Relaxed point defects in GeSi2N4 (Fd-3m)

Each is one defect in a periodic cell, named by the atoms that it adds and removes. Nearby atoms may have rearranged, and its site needn't be the most stable one. Unless it was free, the lattice is the bulk crystal's, which may come from another functional.

One interstitial H atom (Ge4HN16Si8, net moment 1 μB), relaxed in r2SCAN with the lattice free:
29
Lattice="3.9621 -3.9621 0 3.9594 3.9594 -0.0033 -0.0033 -0.0032 7.9216" pbc="T T T"
Si 1.985 -1.978 0.007
H 0.005 0.004 0.007
Si 3.965 0.002 0.006
N 5.827 0.091 0.099
N 4.054 1.864 0.099
Ge 0.998 0.997 1.002
N 4.056 0.092 1.902
N 5.851 1.887 1.892
Si 5.939 0.001 1.993
Si 3.964 1.975 1.993
N 2.08 2.078 2.084
N 3.871 3.869 2.107
Ge 2.974 -0.989 2.978
N 6.034 -0.094 3.876
N 3.87 2.07 3.876
Si 0.003 0.001 3.968
Si 1.982 1.981 3.966
N 4.057 -2.071 4.057
N 1.893 0.093 4.057
Ge 4.952 0.988 4.954
N 0.094 0.092 5.826
N 1.885 1.883 5.849
Si 3.962 -1.976 5.939
Si 1.987 -0.002 5.939
N 2.075 -1.888 6.04
N 3.871 -0.093 6.031
Ge 2.966 2.965 6.931
N 3.872 -1.864 7.834
N 2.1 -0.091 7.834
